Relaxed surfaces of Na2P (P-6m2)

Miller indices refer to the conventional cell with roughly a = 4.8 Å, c = 10.1 Å. A slab's termination, or an adsorbate's site, needn't be the most stable one. Unless it was free, the lattice is the bulk crystal's, which may come from another functional.

A (0001) slab with H added as an adsorbate (HNa18P9), relaxed in RPBE with the first 12 atoms held:
28
Lattice="0 8.5629 0 -7.4157 4.2814 0 0 0 23.9182" pbc="T T F"
Na -4.944 2.854 6.145
Na 0 2.854 6.145
Na -2.472 7.136 6.145
P -2.472 1.427 7.631
P -4.944 5.709 7.631
P 0 5.709 7.631
Na 0 0 7.679
Na -2.472 4.281 7.679
Na -4.944 8.563 7.679
Na -4.944 2.854 9.1
Na 0 2.854 9.1
Na -2.472 7.136 9.1
Na -2.439 1.446 10.807
Na -4.952 5.71 10.796
Na -0.003 5.7 10.796
P -4.957 2.872 11.936
P -2.463 7.115 11.936
P -7.393 7.149 12.023
Na -4.91 8.583 12.793
Na -2.503 4.27 12.874
Na -0.025 8.542 12.874
P -2.572 7.122 14.146
P -5.006 11.337 14.146
P -0.153 2.766 14.258
H -6.382 7.732 14.781
Na -4.947 5.566 14.88
Na -0.125 5.777 14.88
Na -2.622 9.903 15.029

A (0001) slab with H added as an adsorbate (HNa18P9), relaxed in RPBE with the first 12 atoms held:
28
Lattice="0 8.5629 0 -7.4157 4.2814 0 0 0 23.9182" pbc="T T F"
Na -4.944 2.854 6.145
Na 0 2.854 6.145
Na -2.472 7.136 6.145
P -2.472 1.427 7.631
P -4.944 5.709 7.631
P 0 5.709 7.631
Na 0 0 7.679
Na -2.472 4.281 7.679
Na -4.944 8.563 7.679
Na -4.944 2.854 9.1
Na 0 2.854 9.1
Na -2.472 7.136 9.1
Na -4.984 5.732 10.801
Na -7.393 9.989 10.807
Na -2.46 9.971 10.807
P -2.455 7.153 11.946
P -4.95 11.394 11.946
P -0.009 2.859 11.996
Na -2.511 4.304 12.688
Na -7.373 4.287 12.932
Na -4.927 8.523 12.932
P -0.114 2.92 14.231
P -2.396 7.14 14.157
P -4.909 11.349 14.157
H -6.328 6.508 14.68
Na -2.497 9.924 14.917
Na -7.371 10.045 14.917
Na -4.366 5.375 15.2
